Monoclinic Mn2Co8AlIn5 from first principles

Mn2Co8AlIn5 was built from MnCo4Ga3 (R-3m; itself a constructed crystal) by replacing Ga by In, then replacing 16.7% of the In by Al in an ordered pattern.

Structure relaxed by r2SCAN in our DFT code. Also run on that structure: the hybrid HSE06 (our DFT code). Relaxed separately: PBEsol (our DFT code).

Computing times, on virtual CPUs of a shared AMD EPYC server
Method | k-points | One run
r2SCAN (our DFT code) | 7×5×5 | 2.9 min on 2 CPUs
r2SCAN (VASP) | 7×5×5 | not given
PBEsol (our DFT code) | 7×5×5 | 1.7 min on 2 CPUs
r2SCAN (our DFT code, second run) | 7×5×5 | 2.3 min on 2 CPUs
HSE06 (our DFT code) | 7×5×5 | 2.8 min on 16 CPUs
HISS (our DFT code) | 7×5×5 | 3.1 min on 16 CPUs
One run is the wall time to compute the 16-atom cell from scratch, at fixed geometry with those k-points, plus any analysis of its bands, orbitals and charges, which differs between methods.

r2SCAN tends to overstate a metal's moments. The formation energy's elemental references include antiferromagnetic fcc Mn. HSE06 tends to make a metal's bands too wide and its moments too large, so a GGA is often nearer to measurement. The density of states is a broadened average over interpolated bands, and can be 20% or more from the value at the Fermi level itself. The spins were started parallel, and another order may lie lower.

The crystal is monoclinic (P2/m). Its primitive cell in fractional coordinates:
a, b, c = 4.271, 7.404, 7.429 Å; α, β, γ = 109.42°, 90°, 90°
Mn 0 0 0
Mn 0.5 0.5 0
Co 0 0.8805 0.6171
Co 0.5 0.3645 0.625
Co 0 0.1195 0.3829
Co 0.5 0.6355 0.375
Co 0.5 0.1243 0.8702
Co 0 0.6241 0.8764
Co 0.5 0.8757 0.1298
Co 0 0.3759 0.1236
Al 0.5 0 0.5
In 0 0.5 0.5
In 0 0.7493 0.2402
In 0.5 0.244 0.2397
In 0 0.2507 0.7598
In 0.5 0.756 0.7603

At 0 K, the machine-learned potential SevenNet-0 finds no imaginary vibration in a supercell of 32 atoms. In r2SCAN it is unstable against its elements.

Formation energy (eV/atom): r2SCAN gives 0.036, PBEsol gives 0.035
Spin moment per atom (μB): r2SCAN gives 0.89, HSE06 gives 1.26, PBEsol gives 0.63
Volume per atom (Å³): r2SCAN gives 13.85, PBEsol gives 13.31
Density of states within 0.4 eV of E_F (states/eV per atom): r2SCAN gives 0.86, HSE06 gives 0.35, PBEsol gives 0.82

It has no band gap in r2SCAN, and the states at the Fermi level are mainly Co d. It has none in HSE06 or HISS either.